Relaxed structures from a DFT study of a free-standing (110) film of 6 cation layers cut from tetragonal (P42/nmc) Hf0.5Zr0.5O2; indexed on a 3.6 × 3.6 × 5.2 Å cell, Hf and Zr in alternate planes, 1×2 cell, bare

They can include metastable forms, forms that only their symmetry keeps from distorting, and reference structures, such as a clean host or a free molecule. Many lattices were held, and may come from another functional. Learned potentials proposed many of the starting structures, and made any amorphous part.

A film (12 Hf, 48 O and 12 Zr atoms), relaxed in r2SCAN+rVV10:
72
Lattice="5.0625 0 0 0 10.3612 0 0 0 29.3" pbc="T T F"
O 0.751 1.995 6.996
O 3.606 4.282 7.223
O 0.629 9.412 7.193
O 1.401 6.651 7.354
Zr 1.629 0.562 7.939
Hf 4.67 3.009 8.249
Zr 2.502 5.425 8.38
Hf 0.417 7.939 8.512
O 3.26 1.611 8.796
O 1.012 4.209 9.184
O 3.968 6.618 9.297
O 0.785 1.513 9.6
O 4.123 9.135 9.649
O 1.578 9.377 9.593
O 3.59 4.007 9.914
O 1.418 6.75 9.989
Hf 2.456 2.428 10.61
Zr 0.003 5.268 10.839
Hf 2.79 8.095 10.768
Zr 0.128 10.307 10.972
O 4.075 1.673 11.663
O 1.389 3.715 11.802
O 3.691 6.745 12.029
O 1.547 1.092 12.06
O 1.212 8.793 12.156
O 3.747 9.423 12.155
O 4.069 4.226 12.422
O 1.008 6.15 12.423
Hf 0.15 2.632 13.125
Zr 2.581 5.28 13.305
Hf 5.043 7.606 13.536
Zr 2.356 10.117 13.569
O 1.163 1.389 14.513
O 1.566 3.915 14.503
O 3.421 8.513 14.49
O 3.663 0.899 14.633
O 3.934 6.08 14.669
O 4.176 3.332 14.809
O 1.371 6.57 14.788
O 0.97 9.095 14.798
Zr 0.178 4.935 15.732
Hf 2.555 2.425 15.765
Zr 5.017 0.1 15.995
Hf 2.385 7.812 16.175
O 1.528 0.967 16.876
O 3.53 9.405 16.878
O 1.321 3.611 17.144
O 3.847 4.239 17.143
O 0.987 6.271 17.24
O 3.907 1.563 17.271
O 1.147 8.894 17.5
O 3.521 6.852 17.637
Zr 2.405 5.125 18.328
Zr 2.531 0.087 18.461
Hf 4.806 2.914 18.532
Hf 0.078 7.607 18.69
O 1.117 1.568 19.311
O 4.007 9.187 19.386
O 3.474 3.955 19.651
O 0.956 4.196 19.708
O 1.749 6.694 19.7
O 3.63 1.439 20.003
O 1.524 9.39 20.118
O 4.337 6.791 20.504
Hf 2.118 2.759 20.788
Zr 0.033 0.244 20.92
Hf 2.928 8.19 21.052
Zr 0.906 5.743 21.361
O 1.134 1.471 21.946
O 1.907 4.232 22.107
O 3.992 9.463 22.078
O 1.783 7.176 22.304

A film (12 Hf, 48 O and 12 Zr atoms), relaxed in r2SCAN+rVV10:
72
Lattice="5.0625 0 0 0 10.3612 0 0 0 29.3" pbc="T T F"
O 1.4 4.974 6.999
O 1.4 10.155 6.999
O 4 2.217 7.237
O 4 7.398 7.237
Hf 0.184 3.708 7.922
Hf 0.184 8.889 7.922
Zr 2.677 0.979 8.095
Zr 2.677 6.16 8.095
O 1.428 2.432 8.722
O 1.428 7.612 8.722
O 3.761 4.568 9.029
O 3.761 9.748 9.029
O 1.208 4.849 9.596
O 1.208 10.03 9.596
O 3.56 1.804 9.966
O 3.561 6.984 9.966
Hf 2.342 3.384 10.49
Hf 2.342 8.564 10.49
Zr 4.862 0.541 10.846
Zr 4.862 5.721 10.846
O 1.054 2.104 11.357
O 1.054 7.285 11.357
O 3.811 4.111 11.785
O 3.811 9.292 11.785
O 1.299 4.504 12.188
O 1.299 9.685 12.188
O 4.053 1.362 12.666
O 4.053 6.542 12.666
Hf 0.216 2.967 13.127
Hf 0.216 8.148 13.127
Zr 2.738 0.079 13.522
Zr 2.738 5.26 13.522
O 1.504 1.678 13.997
O 1.504 6.859 13.997
O 3.808 3.665 14.465
O 3.808 8.846 14.465
O 1.256 4.076 14.823
O 1.256 9.257 14.823
O 3.542 0.91 15.332
O 3.542 6.091 15.332
Hf 2.33 2.518 15.776
Hf 2.33 7.699 15.776
Zr 4.862 4.81 16.176
Zr 4.862 9.99 16.176
O 1.035 1.236 16.652
O 1.035 6.417 16.652
O 3.787 3.232 17.104
O 3.787 8.413 17.104
O 1.276 3.632 17.5
O 1.276 8.812 17.5
O 4.057 0.474 17.98
O 4.057 5.655 17.98
Hf 0.214 2.062 18.448
Hf 0.214 7.243 18.448
Zr 2.735 4.379 18.817
Zr 2.735 9.559 18.817
O 1.518 0.805 19.329
O 1.518 5.985 19.329
O 3.839 2.863 19.701
O 3.839 8.044 19.701
O 1.278 3.189 20.261
O 1.278 8.369 20.261
O 3.628 0.137 20.614
O 3.628 5.318 20.614
Hf 2.39 1.62 21.158
Hf 2.39 6.8 21.158
Zr 4.884 4.064 21.437
Zr 4.884 9.245 21.437
O 1.073 0.418 22.062
O 1.073 5.599 22.062
O 3.61 2.796 22.301
O 3.61 7.977 22.301

A film (12 Hf, 48 O and 12 Zr atoms), relaxed in r2SCAN+rVV10 with its symmetry held:
72
Lattice="5.0625 0 0 0 10.3612 0 0 0 28.8" pbc="T T F"
O 1.178 1.42 7.009
O 3.884 3.76 7.009
O 3.905 6.633 7.031
O 1.158 8.909 7.031
Hf 0 2.59 8.071
Zr 3.023 5.209 8.076
Zr 2.04 10.333 8.076
Hf 0 7.771 8.161
O 3.731 1.209 8.993
O 1.331 3.972 8.993
O 1.462 6.616 9.079
O 3.601 8.926 9.079
O 1.172 1.396 9.534
O 3.89 3.784 9.534
O 3.974 6.341 9.55
O 1.089 9.201 9.55
Hf 2.531 2.59 10.426
Zr 4.885 0.07 10.576
Zr 0.178 5.111 10.576
Hf 2.531 7.771 10.604
O 3.66 1.594 11.767
O 1.402 3.586 11.767
O 1.376 6.216 11.762
O 3.686 9.326 11.762
O 1.013 0.961 12.015
O 4.05 4.22 12.015
O 3.791 6.802 11.957
O 1.271 8.74 11.957
Zr 2.456 0.015 13.128
Hf 0 2.59 13.106
Zr 2.606 5.166 13.128
Hf 0 7.771 13.184
O 3.797 1.063 14.4
O 1.266 1.585 14.4
O 3.797 3.596 14.4
O 1.266 4.118 14.4
O 3.797 6.227 14.4
O 1.266 6.702 14.4
O 3.797 8.84 14.4
O 1.266 9.315 14.4
Hf 2.531 7.771 15.616
Zr 0.075 0.015 15.672
Hf 2.531 2.59 15.694
Zr 4.987 5.166 15.672
O 1.518 0.961 16.785
O 3.544 4.22 16.785
O 3.802 6.802 16.843
O 1.26 8.74 16.843
O 3.934 1.594 17.033
O 1.129 3.586 17.033
O 1.155 6.216 17.038
O 3.908 9.326 17.038
Zr 2.709 0.07 18.224
Zr 2.353 5.111 18.224
Hf 0 7.771 18.196
Hf 0 2.59 18.374
O 3.62 6.341 19.25
O 1.443 9.201 19.25
O 1.359 1.396 19.266
O 3.703 3.784 19.266
O 1.069 6.616 19.721
O 3.993 8.926 19.721
O 3.862 1.209 19.807
O 1.2 3.972 19.807
Hf 2.531 7.771 20.639
Hf 2.531 2.59 20.729
Zr 4.571 5.209 20.724
Zr 0.491 10.333 20.724
O 1.353 1.42 21.791
O 3.709 3.76 21.791
O 3.689 6.633 21.769
O 1.374 8.909 21.769

A film (12 Hf, 48 O and 12 Zr atoms), relaxed in r2SCAN+rVV10:
72
Lattice="5.0625 0 0 0 10.3612 0 0 0 28.9" pbc="T T F"
O 3.953 3.893 7.007
O 4.017 6.75 7.03
O 1.266 1.586 7.125
O 1.122 9.153 7.12
Hf 0.028 2.748 8.111
Zr 3.098 5.362 8.083
Zr 2.027 0.124 8.224
Hf 0.058 7.89 8.182
O 1.634 6.79 8.852
O 3.659 1.429 9.028
O 1.407 4.024 9.034
O 3.634 9.119 9.09
O 3.936 3.958 9.527
O 4.096 6.508 9.591
O 1.09 1.443 9.695
O 1.122 9.201 9.776
Hf 2.49 2.821 10.447
Zr 4.69 0.133 10.488
Hf 2.54 7.715 10.569
Zr 5.046 5.115 10.853
O 1.747 5.932 11.43
O 3.361 1.386 11.732
O 1.087 3.437 11.847
O 3.791 9.122 11.801
O 3.674 3.912 11.952
O 4.122 6.498 12.053
O 0.697 0.659 12.19
O 1.488 8.393 12.218
Hf 4.791 2.363 13.092
Zr 2.343 10.216 13.097
Zr 2.538 5.108 13.239
Hf 4.905 7.886 13.311
O 3.622 1.073 14.389
O 3.795 3.642 14.426
O 1.103 6.666 14.379
O 1.096 1.649 14.477
O 3.629 6.289 14.453
O 3.584 8.931 14.508
O 1.036 9.315 14.473
O 1.287 4.214 14.592
Hf 2.411 7.661 15.641
Zr 5.022 0.174 15.676
Hf 2.369 2.79 15.735
Zr 4.94 5.296 15.802
O 3.319 4.486 16.722
O 4.077 7.149 16.689
O 1.256 1.24 16.919
O 1.626 9.005 16.9
O 3.726 1.728 17.034
O 1.32 6.389 17.092
O 0.919 3.763 17.164
O 4.324 9.612 17.455
Zr 2.57 0.053 18.063
Hf 0.081 7.827 18.328
Hf 0.037 2.366 18.445
Zr 2.232 5.025 18.403
O 3.72 6.325 19.125
O 3.698 3.721 19.207
O 1.624 9.046 19.333
O 1.465 1.229 19.371
O 1.171 6.427 19.798
O 4.001 1.146 19.865
O 1.205 3.757 19.876
O 4.225 8.746 20.032
Zr 4.629 5.059 20.673
Hf 2.652 7.647 20.718
Hf 2.635 2.43 20.789
Zr 0.628 10.178 20.829
O 3.867 3.597 21.775
O 3.729 6.393 21.779
O 1.497 1.281 21.893
O 1.544 8.781 21.876
